Relaxed structures: Pm-3m KZnF3(100) on Pm-3m RbHgF3(100)

5 cells of KZnF3(100) on 4 of RbHgF3(100), with [02-1] along [010]; the film is strained by +0.4% and +0.4% in the plane and −0.1% along its normal. The learned potential PET-MAD placed the film on the substrate, for up to three pairs of terminations. DFT then relaxed up to 6 Å on each side of the interface, with the rest of the substrate held and the rest of the film rigid, and the same atoms of each slab alone.

The interface (135 F, 20 Hg, 25 K, 20 Rb and 25 Zn atoms), relaxed in r2SCAN+rVV10:
225
Lattice="9.059 0 0 0 9.059 0 0 0 53.76" pbc="T T F"
F 2.248 2.269 6.597
F 6.777 2.269 6.597
F 2.248 6.798 6.597
F 6.777 6.798 6.597
Rb 4.517 4.524 7.019
Rb 9.047 4.524 7.019
Rb 4.517 9.053 7.019
Rb 9.047 9.053 7.019
Hg 2.257 2.265 8.815
Hg 6.787 2.265 8.815
Hg 2.257 6.794 8.815
Hg 6.787 6.794 8.815
F 4.523 2.247 8.936
F 9.052 2.247 8.936
F 2.243 4.528 8.934
F 6.773 4.528 8.934
F 4.523 6.776 8.936
F 9.052 6.776 8.936
F 2.243 9.058 8.934
F 6.773 9.058 8.934
F 2.265 2.267 11.088
F 6.794 2.267 11.088
F 2.265 6.796 11.088
F 6.794 6.796 11.088
Rb 4.523 4.522 11.182
Rb 9.053 4.522 11.182
Rb 4.523 9.052 11.182
Rb 9.053 9.052 11.182
F 2.265 0 13.349
F 6.794 0 13.349
F 0 2.265 13.349
Hg 2.265 2.265 13.349
F 4.529 2.265 13.349
Hg 6.794 2.265 13.349
F 2.265 4.529 13.349
F 6.794 4.529 13.349
F 0 6.794 13.349
Hg 2.265 6.794 13.349
F 4.529 6.794 13.349
Hg 6.794 6.794 13.349
Rb 0 0 15.613
Rb 4.529 0 15.613
F 2.265 2.265 15.613
F 6.794 2.265 15.613
Rb 0 4.529 15.613
Rb 4.529 4.529 15.613
F 2.265 6.794 15.613
F 6.794 6.794 15.613
F 2.265 0 17.878
F 6.794 0 17.878
F 0 2.265 17.878
Hg 2.265 2.265 17.878
F 4.529 2.265 17.878
Hg 6.794 2.265 17.878
F 2.265 4.529 17.878
F 6.794 4.529 17.878
F 0 6.794 17.878
Hg 2.265 6.794 17.878
F 4.529 6.794 17.878
Hg 6.794 6.794 17.878
Rb 0 0 20.143
Rb 4.529 0 20.143
F 2.265 2.265 20.143
F 6.794 2.265 20.143
Rb 0 4.529 20.143
Rb 4.529 4.529 20.143
F 2.265 6.794 20.143
F 6.794 6.794 20.143
F 2.265 0 22.408
F 6.794 0 22.408
F 0 2.265 22.408
Hg 2.265 2.265 22.408
F 4.529 2.265 22.408
Hg 6.794 2.265 22.408
F 2.265 4.529 22.408
F 6.794 4.529 22.408
F 0 6.794 22.408
Hg 2.265 6.794 22.408
F 4.529 6.794 22.408
Hg 6.794 6.794 22.408
Rb 4.421 0.147 24.387
Rb 9.049 8.982 24.381
Rb 0.145 4.461 24.461
F 6.295 2.387 24.62
F 2.423 2.654 24.65
Rb 4.532 4.571 24.71
F 7.082 6.226 24.712
F 2.322 6.564 24.672
F 2.301 0 26.04
F 8.907 2.154 26.032
F 6.587 8.837 25.985
Hg 6.628 1.776 26.782
Hg 1.811 2.227 26.834
Hg 7.172 6.668 26.831
F 4.036 1.88 27.02
F 1.64 5.036 27.031
F 4.865 6.666 26.998
Hg 2.39 7.152 26.957
F 9.043 7.967 26.985
F 6.915 4.013 27.085
F 7.996 1.421 28.749
F 1.714 0.598 28.82
F 2.54 3.194 28.944
F 7.081 7.729 28.884
Zn 8.962 8.706 28.868
Zn 3.674 1.486 28.968
Zn 7.089 3.528 29.042
Zn 1.592 5.023 29.031
F 3.288 6.109 29.035
Zn 5.127 6.916 29.01
F 4.376 8.73 28.995
F 5.473 2.39 29.144
F 8.91 4.158 29.156
F 0.778 6.9 29.206
F 6.126 5.243 29.321
F 8.875 8.82 30.921
K 6.244 0.582 30.979
F 3.485 1.491 30.973
K 0.764 2.35 30.969
F 7.181 3.251 31.032
K 4.361 4.2 31.038
F 1.721 4.995 31.031
K 8.016 6.061 31.043
F 5.199 7.052 31.025
K 2.545 7.868 31.012
F 1.665 0.58 32.981
Zn 3.485 1.493 32.998
F 8.015 1.486 33.036
F 5.293 2.406 33
F 2.575 3.284 33.04
Zn 7.109 3.308 33.011
F 8.911 4.228 33.045
Zn 1.666 5.106 33.013
F 6.185 5.126 32.985
F 3.469 6.024 33.029
F 0.759 6.94 32.966
Zn 5.278 6.941 33.007
F 7.11 7.835 32.994
Zn 8.912 8.749 32.978
F 4.382 8.758 33.052
K 6.196 0.59 35.01
F 3.478 1.496 35.01
K 0.761 2.402 35.01
F 7.102 3.307 35.01
K 4.384 4.213 35.01
F 1.666 5.119 35.01
K 8.008 6.025 35.01
F 5.29 6.931 35.01
K 2.572 7.837 35.01
F 8.914 8.743 35.01
F 1.666 0.59 37.026
Zn 3.478 1.496 37.026
F 8.008 1.496 37.026
F 5.29 2.402 37.026
F 2.572 3.307 37.026
Zn 7.102 3.307 37.026
F 8.914 4.213 37.026
Zn 1.666 5.119 37.026
F 6.196 5.119 37.026
F 3.478 6.025 37.026
F 0.761 6.931 37.026
Zn 5.29 6.931 37.026
F 7.102 7.837 37.026
F 4.384 8.743 37.026
Zn 8.914 8.743 37.026
K 6.196 0.59 39.041
F 3.478 1.496 39.041
K 0.761 2.402 39.041
F 7.102 3.307 39.041
K 4.384 4.213 39.041
F 1.666 5.119 39.041
K 8.008 6.025 39.041
F 5.29 6.931 39.041
K 2.572 7.837 39.041
F 8.914 8.743 39.041
F 1.666 0.59 41.057
Zn 3.478 1.496 41.057
F 8.008 1.496 41.057
F 5.29 2.402 41.057
F 2.572 3.307 41.057
Zn 7.102 3.307 41.057
F 8.914 4.213 41.057
Zn 1.666 5.119 41.057
F 6.196 5.119 41.057
F 3.478 6.025 41.057
F 0.761 6.931 41.057
Zn 5.29 6.931 41.057
F 7.102 7.837 41.057
F 4.384 8.743 41.057
Zn 8.914 8.743 41.057
K 6.196 0.587 43.029
K 0.76 2.398 43.029
K 4.384 4.21 43.029
K 8.008 6.022 43.029
K 2.572 7.834 43.029
F 3.477 1.495 43.069
F 7.101 3.307 43.069
F 1.665 5.118 43.069
F 5.289 6.93 43.069
F 8.913 8.742 43.069
F 1.667 0.588 45.044
F 8.007 1.495 45.044
F 5.29 2.4 45.044
F 2.571 3.307 45.044
F 8.914 4.211 45.044
F 6.195 5.119 45.044
F 3.479 6.023 45.044
F 0.76 6.931 45.044
F 7.102 7.835 45.044
F 4.383 8.742 45.044
Zn 3.476 1.495 45.094
Zn 7.1 3.307 45.094
Zn 1.664 5.119 45.094
Zn 5.288 6.931 45.094
Zn 8.912 8.742 45.094
K 6.196 0.59 46.901
K 0.761 2.401 46.901
K 4.385 4.213 46.901
K 8.008 6.025 46.901
K 2.573 7.837 46.901
F 3.473 1.495 47.077
F 7.097 3.307 47.077
F 1.661 5.119 47.077
F 5.285 6.93 47.077
F 8.909 8.742 47.077

The strained slab of Pm-3m KZnF3(100) alone (75 F, 25 K and 25 Zn atoms), relaxed in r2SCAN+rVV10:
125
Lattice="9.059 0 0 0 9.059 0 0 0 32" pbc="T T F"
F 1.656 0.575 6.934
F 7.997 1.481 6.934
F 5.28 2.387 6.934
F 2.562 3.293 6.934
F 8.903 4.199 6.934
F 6.186 5.105 6.934
F 3.468 6.01 6.934
F 0.75 6.917 6.934
F 7.092 7.822 6.934
F 4.374 8.728 6.934
Zn 3.468 1.481 7.013
Zn 7.092 3.293 7.013
Zn 1.656 5.105 7.013
Zn 5.28 6.916 7.013
Zn 8.903 8.728 7.013
K 6.187 0.575 8.922
K 0.752 2.387 8.922
K 4.375 4.199 8.922
K 7.999 6.01 8.922
K 2.564 7.822 8.922
F 3.468 1.48 8.987
F 7.092 3.292 8.987
F 1.656 5.104 8.987
F 5.28 6.916 8.987
F 8.904 8.728 8.987
F 1.657 0.574 10.983
Zn 3.469 1.48 10.997
F 7.999 1.48 10.983
F 5.281 2.386 10.983
F 2.563 3.292 10.983
Zn 7.093 3.292 10.997
F 8.905 4.198 10.983
Zn 1.657 5.104 10.997
F 6.187 5.104 10.983
F 3.469 6.01 10.983
F 0.751 6.915 10.983
Zn 5.281 6.916 10.997
F 7.093 7.821 10.983
F 4.375 8.727 10.983
Zn 8.905 8.727 10.997
K 6.188 0.574 12.998
F 3.471 1.48 12.998
K 0.753 2.386 12.998
F 7.094 3.292 12.998
K 4.376 4.198 12.998
F 1.659 5.104 12.998
K 8 6.01 12.998
F 5.282 6.915 12.998
K 2.565 7.821 12.998
F 8.906 8.727 12.998
F 1.659 0.574 15.013
Zn 3.471 1.48 15.013
F 8 1.48 15.013
F 5.282 2.386 15.013
F 2.565 3.292 15.013
Zn 7.094 3.292 15.013
F 8.906 4.198 15.013
Zn 1.659 5.104 15.013
F 6.188 5.104 15.013
F 3.471 6.01 15.013
F 0.753 6.915 15.013
Zn 5.282 6.915 15.013
F 7.094 7.821 15.013
F 4.376 8.727 15.013
Zn 8.906 8.727 15.013
K 6.188 0.574 17.029
F 3.471 1.48 17.029
K 0.753 2.386 17.029
F 7.094 3.292 17.029
K 4.376 4.198 17.029
F 1.659 5.104 17.029
K 8 6.01 17.029
F 5.282 6.915 17.029
K 2.565 7.821 17.029
F 8.906 8.727 17.029
F 1.659 0.574 19.044
Zn 3.471 1.48 19.044
F 8 1.48 19.044
F 5.282 2.386 19.044
F 2.565 3.292 19.044
Zn 7.094 3.292 19.044
F 8.906 4.198 19.044
Zn 1.659 5.104 19.044
F 6.188 5.104 19.044
F 3.471 6.01 19.044
F 0.753 6.915 19.044
Zn 5.282 6.915 19.044
F 7.094 7.821 19.044
F 4.376 8.727 19.044
Zn 8.906 8.727 19.044
K 6.188 0.571 21.016
K 0.752 2.383 21.016
K 4.376 4.194 21.016
K 8 6.006 21.016
K 2.564 7.818 21.016
F 3.47 1.479 21.056
F 7.093 3.291 21.056
F 1.658 5.103 21.056
F 5.281 6.915 21.056
F 8.905 8.726 21.056
F 1.659 0.572 23.031
F 7.999 1.48 23.031
F 5.283 2.384 23.031
F 2.564 3.291 23.031
F 8.906 4.196 23.031
F 6.187 5.103 23.031
F 3.471 6.008 23.031
F 0.752 6.915 23.031
F 7.094 7.819 23.031
F 4.375 8.727 23.031
Zn 3.468 1.48 23.081
Zn 7.092 3.291 23.081
Zn 1.657 5.103 23.081
Zn 5.28 6.915 23.081
Zn 8.904 8.727 23.081
K 6.189 0.574 24.888
K 0.753 2.386 24.888
K 4.377 4.197 24.888
K 8.001 6.009 24.888
K 2.565 7.821 24.888
F 3.465 1.479 25.064
F 7.089 3.291 25.064
F 1.654 5.103 25.064
F 5.277 6.915 25.064
F 8.901 8.726 25.064

The interface (135 F, 20 Hg, 25 K, 20 Rb and 25 Zn atoms), relaxed in r2SCAN+rVV10:
225
Lattice="9.059 0 0 0 9.059 0 0 0 53.76" pbc="T T F"
Hg 2.259 2.261 6.619
Hg 6.788 2.261 6.619
Hg 2.259 6.791 6.619
Hg 6.788 6.791 6.619
F 4.524 2.257 6.701
F 9.053 2.257 6.701
F 2.259 4.522 6.689
F 6.788 4.522 6.689
F 4.524 6.786 6.701
F 9.053 6.786 6.701
F 2.259 9.052 6.689
F 6.788 9.052 6.689
F 2.259 2.259 8.919
F 6.789 2.259 8.919
Rb 4.524 4.523 8.855
Rb 9.053 4.523 8.855
F 2.259 6.789 8.919
F 6.789 6.789 8.919
Rb 4.524 9.052 8.855
Rb 9.053 9.052 8.855
F 2.265 0 11.17
F 6.794 0 11.17
F 0 2.265 11.17
Hg 2.265 2.265 11.17
F 4.529 2.265 11.17
Hg 6.794 2.265 11.17
F 2.265 4.529 11.17
F 6.794 4.529 11.17
F 0 6.794 11.17
Hg 2.265 6.794 11.17
F 4.529 6.794 11.17
Hg 6.794 6.794 11.17
Rb 0 0 13.435
Rb 4.529 0 13.435
F 2.265 2.265 13.435
F 6.794 2.265 13.435
Rb 0 4.529 13.435
Rb 4.529 4.529 13.435
F 2.265 6.794 13.435
F 6.794 6.794 13.435
F 2.265 0 15.7
F 6.794 0 15.7
F 0 2.265 15.7
Hg 2.265 2.265 15.7
F 4.529 2.265 15.7
Hg 6.794 2.265 15.7
F 2.265 4.529 15.7
F 6.794 4.529 15.7
F 0 6.794 15.7
Hg 2.265 6.794 15.7
F 4.529 6.794 15.7
Hg 6.794 6.794 15.7
Rb 0 0 17.965
Rb 4.529 0 17.965
F 2.265 2.265 17.965
F 6.794 2.265 17.965
Rb 0 4.529 17.965
Rb 4.529 4.529 17.965
F 2.265 6.794 17.965
F 6.794 6.794 17.965
F 2.265 0 20.229
F 6.794 0 20.229
F 0 2.265 20.229
Hg 2.265 2.265 20.229
F 4.529 2.265 20.229
Hg 6.794 2.265 20.229
F 2.265 4.529 20.229
F 6.794 4.529 20.229
F 0 6.794 20.229
Hg 2.265 6.794 20.229
F 4.529 6.794 20.229
Hg 6.794 6.794 20.229
Rb 9.027 4.54 22.317
Rb 4.516 9.034 22.314
Rb 4.55 4.56 22.427
Rb 9.033 9.048 22.394
F 6.595 2.401 22.484
F 2.367 2.452 22.472
F 6.744 6.563 22.491
F 2.506 6.803 22.48
F 8.956 2.296 24.314
F 0.051 6.737 24.256
F 6.685 8.999 24.255
F 2.26 0.097 24.373
Hg 6.728 2.177 24.743
Hg 2.15 2.334 24.702
F 2.206 4.647 24.689
F 4.616 6.8 24.737
Hg 2.264 6.916 24.736
F 4.434 2.444 24.785
F 6.594 4.472 24.845
Hg 6.897 6.79 24.787
Rb 4.507 0.119 26.279
Rb 8.926 4.386 26.306
Rb 4.297 4.665 26.468
Rb 0.181 0.006 26.916
F 6.791 1.343 26.885
F 1.619 2.479 26.91
F 7.822 6.688 26.898
F 2.576 7.505 26.92
Zn 6.565 0.998 28.929
Zn 1.234 2.678 28.947
F 0.218 4.533 28.938
Zn 8.227 6.379 28.942
F 4.713 9.011 28.929
F 2.034 0.77 28.991
F 8.466 1.831 28.999
F 5.584 2.745 28.967
F 2.999 3.648 29.016
F 6.496 5.357 28.951
F 3.872 6.24 29.017
Zn 2.869 7.991 28.958
F 0.976 7.234 29.067
F 7.433 8.263 29.065
Zn 4.767 4.495 29.296
F 6.508 0.986 30.973
K 3.812 1.701 30.975
F 1.183 2.711 30.976
K 7.539 3.596 30.976
K 1.923 5.421 30.983
F 8.246 6.293 30.981
K 5.635 7.317 30.982
F 2.93 8.058 30.985
K 0.191 9.053 30.991
F 4.764 4.508 31.174
F 2.007 0.87 33.003
Zn 6.536 0.906 33.007
F 8.365 1.8 32.997
Zn 1.115 2.697 33.011
F 0.195 4.511 32.996
Zn 8.328 6.328 33.009
F 1.076 7.228 32.999
Zn 2.905 8.119 33.013
F 7.436 8.159 32.996
F 4.721 9.04 32.998
F 5.641 2.695 33.074
F 2.908 3.593 33.057
Zn 4.724 4.511 33.105
F 6.537 5.435 33.081
F 3.798 6.324 33.062
F 6.532 0.889 35.038
K 3.815 1.795 35.038
F 1.097 2.701 35.038
K 7.438 3.607 35.038
F 4.721 4.513 35.038
K 2.003 5.418 35.038
F 8.344 6.324 35.038
K 5.626 7.23 35.038
F 2.909 8.136 35.038
K 0.191 9.042 35.038
F 2.003 0.889 37.054
Zn 6.532 0.889 37.054
F 8.344 1.795 37.054
Zn 1.097 2.701 37.054
F 5.626 2.701 37.054
F 2.909 3.607 37.054
F 0.191 4.513 37.054
Zn 4.721 4.513 37.054
F 6.532 5.418 37.054
F 3.815 6.324 37.054
Zn 8.344 6.324 37.054
F 1.097 7.23 37.054
Zn 2.909 8.136 37.054
F 7.438 8.136 37.054
F 4.721 9.042 37.054
F 6.532 0.889 39.069
K 3.815 1.795 39.069
F 1.097 2.701 39.069
K 7.438 3.607 39.069
F 4.721 4.513 39.069
K 2.003 5.418 39.069
F 8.344 6.324 39.069
K 5.626 7.23 39.069
F 2.909 8.136 39.069
K 0.191 9.042 39.069
F 2.003 0.889 41.085
Zn 6.532 0.889 41.085
F 8.344 1.795 41.085
Zn 1.097 2.701 41.085
F 5.626 2.701 41.085
F 2.909 3.607 41.085
F 0.191 4.513 41.085
Zn 4.721 4.513 41.085
F 6.532 5.418 41.085
F 3.815 6.324 41.085
Zn 8.344 6.324 41.085
F 1.097 7.23 41.085
Zn 2.909 8.136 41.085
F 7.438 8.136 41.085
F 4.721 9.042 41.085
F 6.531 0.888 43.097
K 3.814 1.792 43.057
F 1.096 2.7 43.097
K 7.438 3.603 43.057
F 4.72 4.512 43.097
K 2.002 5.415 43.057
F 8.343 6.323 43.097
K 5.626 7.227 43.057
F 2.908 8.135 43.097
K 0.191 9.039 43.057
F 2.002 0.888 45.072
Zn 6.53 0.888 45.122
F 8.344 1.793 45.071
Zn 1.095 2.7 45.122
F 5.625 2.7 45.072
F 2.909 3.605 45.071
F 0.19 4.512 45.072
Zn 4.718 4.512 45.122
F 6.533 5.416 45.071
F 3.814 6.324 45.072
Zn 8.342 6.324 45.122
F 1.097 7.228 45.071
Zn 2.906 8.136 45.122
F 7.437 8.136 45.072
F 4.721 9.04 45.071
K 3.815 1.794 46.929
K 7.439 3.606 46.929
K 2.003 5.418 46.929
K 5.627 7.23 46.929
K 0.191 9.042 46.929
F 6.527 0.888 47.105
F 1.092 2.7 47.105
F 4.715 4.512 47.105
F 8.339 6.324 47.105
F 2.904 8.135 47.105

The interface (135 F, 20 Hg, 25 K, 20 Rb and 25 Zn atoms), relaxed in r2SCAN+rVV10:
225
Lattice="9.059 0 0 0 9.059 0 0 0 56" pbc="T T F"
F 2.248 2.269 7.553
F 6.777 2.269 7.553
F 2.248 6.798 7.553
F 6.777 6.798 7.553
Rb 4.517 4.524 7.975
Rb 9.047 4.524 7.975
Rb 4.517 9.053 7.975
Rb 9.047 9.053 7.975
Hg 2.257 2.265 9.771
Hg 6.787 2.265 9.771
Hg 2.257 6.794 9.771
Hg 6.787 6.794 9.771
F 4.523 2.247 9.891
F 9.052 2.247 9.891
F 2.243 4.528 9.889
F 6.773 4.528 9.889
F 4.523 6.776 9.891
F 9.052 6.776 9.891
F 2.243 9.058 9.889
F 6.773 9.058 9.889
F 2.265 2.267 12.043
F 6.794 2.267 12.043
F 2.265 6.796 12.043
F 6.794 6.796 12.043
Rb 4.523 4.522 12.137
Rb 9.053 4.522 12.137
Rb 4.523 9.052 12.137
Rb 9.053 9.052 12.137
F 2.265 0 14.304
F 6.794 0 14.304
F 0 2.265 14.304
Hg 2.265 2.265 14.304
F 4.529 2.265 14.304
Hg 6.794 2.265 14.304
F 2.265 4.529 14.304
F 6.794 4.529 14.304
F 0 6.794 14.304
Hg 2.265 6.794 14.304
F 4.529 6.794 14.304
Hg 6.794 6.794 14.304
Rb 0 0 16.569
Rb 4.529 0 16.569
F 2.265 2.265 16.569
F 6.794 2.265 16.569
Rb 0 4.529 16.569
Rb 4.529 4.529 16.569
F 2.265 6.794 16.569
F 6.794 6.794 16.569
F 2.265 0 18.834
F 6.794 0 18.834
F 0 2.265 18.834
Hg 2.265 2.265 18.834
F 4.529 2.265 18.834
Hg 6.794 2.265 18.834
F 2.265 4.529 18.834
F 6.794 4.529 18.834
F 0 6.794 18.834
Hg 2.265 6.794 18.834
F 4.529 6.794 18.834
Hg 6.794 6.794 18.834
Rb 0 0 21.098
Rb 4.529 0 21.098
F 2.265 2.265 21.098
F 6.794 2.265 21.098
Rb 0 4.529 21.098
Rb 4.529 4.529 21.098
F 2.265 6.794 21.098
F 6.794 6.794 21.098
F 2.265 0 23.363
F 6.794 0 23.363
F 0 2.265 23.363
Hg 2.265 2.265 23.363
F 4.529 2.265 23.363
Hg 6.794 2.265 23.363
F 2.265 4.529 23.363
F 6.794 4.529 23.363
F 0 6.794 23.363
Hg 2.265 6.794 23.363
F 4.529 6.794 23.363
Hg 6.794 6.794 23.363
Rb 9.005 8.996 25.413
Rb 4.586 4.531 25.465
F 6.907 1.932 25.595
F 2.461 2.565 25.608
Rb 0.051 4.571 25.612
F 6.669 6.702 25.607
F 1.997 6.898 25.615
Rb 4.592 0.03 25.692
F 6.938 4.076 27.675
F 1.95 0.173 27.77
F 4.62 2.296 27.831
F 4.476 6.779 27.775
Hg 7.204 1.995 27.887
Hg 2.549 2.663 27.906
F 0.438 2.771 27.9
Hg 6.542 6.447 27.904
F 8.644 6.365 27.938
Hg 1.901 7.141 27.91
F 7.142 8.948 27.864
F 2.155 5.066 28.092
K 0.043 4.535 30.014
F 7.988 1.768 30.217
F 2.773 3.35 30.245
F 6.351 5.564 30.212
F 1.103 7.268 30.24
F 4.539 9.011 30.34
K 5.345 2.647 30.445
K 3.747 6.277 30.403
K 1.847 0.769 30.457
K 7.283 8.228 30.458
Zn 8.158 1.805 32.232
F 0.898 2.669 32.226
Zn 2.716 3.56 32.243
F 7.257 3.613 32.218
F 4.553 4.485 32.243
F 1.845 5.361 32.197
Zn 6.392 5.411 32.226
F 8.209 6.311 32.215
Zn 0.951 7.182 32.24
F 5.49 7.201 32.345
F 0.025 9.028 32.263
Zn 4.553 9.008 32.282
F 6.366 0.891 32.351
F 3.621 1.763 32.378
F 2.745 8.077 32.367
K 1.825 0.859 34.299
F 8.191 1.798 34.262
K 5.459 2.685 34.296
F 2.717 3.609 34.263
K 0.021 4.488 34.26
F 6.389 5.375 34.258
K 3.656 6.288 34.292
F 0.91 7.175 34.262
K 7.279 8.114 34.296
F 4.563 9.008 34.286
F 6.366 0.863 36.273
F 3.649 1.769 36.273
Zn 8.178 1.769 36.273
F 0.931 2.675 36.273
Zn 2.743 3.581 36.273
F 7.272 3.581 36.273
F 4.555 4.487 36.273
F 1.837 5.393 36.273
Zn 6.366 5.393 36.273
F 8.178 6.299 36.273
Zn 0.931 7.204 36.273
F 5.46 7.204 36.273
F 2.743 8.11 36.273
F 0.025 9.016 36.273
Zn 4.555 9.016 36.273
K 1.837 0.863 38.289
F 8.178 1.769 38.289
K 5.46 2.675 38.289
F 2.743 3.581 38.289
K 0.025 4.487 38.289
F 6.366 5.393 38.289
K 3.649 6.299 38.289
F 0.931 7.204 38.289
K 7.272 8.11 38.289
F 4.555 9.016 38.289
F 6.366 0.863 40.304
F 3.649 1.769 40.304
Zn 8.178 1.769 40.304
F 0.931 2.675 40.304
Zn 2.743 3.581 40.304
F 7.272 3.581 40.304
F 4.555 4.487 40.304
F 1.837 5.393 40.304
Zn 6.366 5.393 40.304
F 8.178 6.299 40.304
Zn 0.931 7.204 40.304
F 5.46 7.204 40.304
F 2.743 8.11 40.304
F 0.025 9.016 40.304
Zn 4.555 9.016 40.304
K 1.837 0.863 42.32
F 8.178 1.769 42.32
K 5.46 2.675 42.32
F 2.743 3.581 42.32
K 0.025 4.487 42.32
F 6.366 5.393 42.32
K 3.649 6.299 42.32
F 0.931 7.204 42.32
K 7.272 8.11 42.32
F 4.555 9.016 42.32
F 6.364 0.862 44.328
F 3.645 1.771 44.327
Zn 8.175 1.77 44.325
F 0.929 2.674 44.328
Zn 2.739 3.581 44.325
F 7.269 3.583 44.327
F 4.553 4.486 44.328
F 1.834 5.394 44.327
Zn 6.363 5.393 44.325
F 8.176 6.297 44.328
Zn 0.927 7.205 44.325
F 5.457 7.206 44.327
F 2.741 8.109 44.328
F 0.022 9.018 44.327
Zn 4.551 9.017 44.325
F 8.175 1.768 46.333
F 2.74 3.58 46.333
F 6.363 5.392 46.333
F 0.928 7.204 46.333
F 4.551 9.015 46.333
K 1.835 0.863 46.402
K 5.458 2.675 46.402
K 0.023 4.486 46.402
K 3.646 6.298 46.402
K 7.27 8.11 46.402
Zn 8.174 1.77 48.316
Zn 2.738 3.582 48.316
Zn 6.362 5.393 48.316
Zn 0.927 7.205 48.316
Zn 4.55 9.017 48.316
F 6.363 0.866 48.379
F 3.643 1.769 48.381
F 0.928 2.678 48.379
F 7.266 3.581 48.381
F 4.552 4.489 48.379
F 1.831 5.392 48.381
F 8.175 6.301 48.379
F 5.455 7.204 48.381
F 2.74 8.113 48.379
F 0.019 9.016 48.381

The strained slab of Pm-3m KZnF3(100) alone (75 F, 25 K and 25 Zn atoms), relaxed in r2SCAN+rVV10:
125
Lattice="9.059 0 0 0 9.059 0 0 0 32" pbc="T T F"
F 8.178 1.766 6.936
F 2.743 3.578 6.936
F 6.366 5.39 6.936
F 0.931 7.202 6.936
F 4.555 9.013 6.936
K 1.84 0.86 7.112
K 5.463 2.672 7.112
K 0.028 4.484 7.112
K 3.652 6.295 7.112
K 7.275 8.107 7.112
Zn 8.179 1.766 8.921
Zn 2.744 3.578 8.921
Zn 6.367 5.39 8.921
Zn 0.932 7.201 8.921
Zn 4.555 9.013 8.921
F 6.37 0.858 8.968
F 3.651 1.767 8.968
F 0.934 2.67 8.968
F 7.274 3.579 8.968
F 4.558 4.481 8.968
F 1.839 5.391 8.968
F 8.181 6.293 8.968
F 5.463 7.202 8.968
F 2.746 8.105 8.968
F 0.027 9.014 8.968
F 8.181 1.765 10.946
F 2.746 3.577 10.946
F 6.369 5.389 10.946
F 0.934 7.201 10.946
F 4.558 9.013 10.946
K 1.842 0.86 10.984
K 5.465 2.672 10.984
K 0.03 4.484 10.984
K 3.654 6.295 10.984
K 7.277 8.107 10.984
F 6.37 0.861 12.956
F 3.652 1.767 12.956
Zn 8.182 1.767 12.956
F 0.935 2.673 12.956
Zn 2.747 3.579 12.956
F 7.276 3.579 12.956
F 4.558 4.484 12.956
F 1.841 5.39 12.956
Zn 6.37 5.39 12.956
F 8.182 6.296 12.956
Zn 0.935 7.202 12.956
F 5.464 7.202 12.956
F 2.747 8.108 12.956
F 0.029 9.014 12.956
Zn 4.558 9.014 12.956
K 1.841 0.861 14.972
F 8.182 1.767 14.972
K 5.464 2.673 14.972
F 2.747 3.579 14.972
K 0.029 4.484 14.972
F 6.37 5.39 14.972
K 3.652 6.296 14.972
F 0.935 7.202 14.972
K 7.276 8.108 14.972
F 4.558 9.014 14.972
F 6.37 0.861 16.988
F 3.652 1.767 16.988
Zn 8.182 1.767 16.988
F 0.935 2.673 16.988
Zn 2.747 3.579 16.988
F 7.276 3.579 16.988
F 4.558 4.484 16.988
F 1.841 5.39 16.988
Zn 6.37 5.39 16.988
F 8.182 6.296 16.988
Zn 0.935 7.202 16.988
F 5.464 7.202 16.988
F 2.747 8.108 16.988
F 0.029 9.014 16.988
Zn 4.558 9.014 16.988
K 1.841 0.861 19.003
F 8.182 1.767 19.003
K 5.464 2.673 19.003
F 2.747 3.579 19.003
K 0.029 4.484 19.003
F 6.37 5.39 19.003
K 3.652 6.296 19.003
F 0.935 7.202 19.003
K 7.276 8.108 19.003
F 4.558 9.014 19.003
F 6.368 0.86 21.011
F 3.649 1.768 21.01
Zn 8.178 1.767 21.009
F 0.933 2.671 21.011
Zn 2.743 3.579 21.009
F 7.273 3.58 21.01
F 4.556 4.483 21.011
F 1.837 5.392 21.01
Zn 6.367 5.391 21.009
F 8.18 6.295 21.011
Zn 0.931 7.203 21.009
F 5.461 7.204 21.01
F 2.745 8.107 21.011
F 0.026 9.016 21.01
Zn 4.555 9.014 21.009
F 8.179 1.766 23.017
F 2.744 3.578 23.017
F 6.367 5.389 23.017
F 0.932 7.201 23.017
F 4.555 9.013 23.017
K 1.838 0.861 23.085
K 5.462 2.672 23.085
K 0.026 4.484 23.085
K 3.65 6.296 23.085
K 7.274 8.108 23.085
Zn 8.178 1.767 24.999
Zn 2.742 3.579 24.999
Zn 6.366 5.391 24.999
Zn 0.93 7.203 24.999
Zn 4.554 9.015 24.999
F 6.367 0.864 25.062
F 3.647 1.767 25.064
F 0.932 2.675 25.062
F 7.27 3.578 25.064
F 4.555 4.487 25.062
F 1.835 5.39 25.064
F 8.179 6.299 25.062
F 5.458 7.202 25.064
F 2.744 8.111 25.062
F 0.023 9.014 25.064
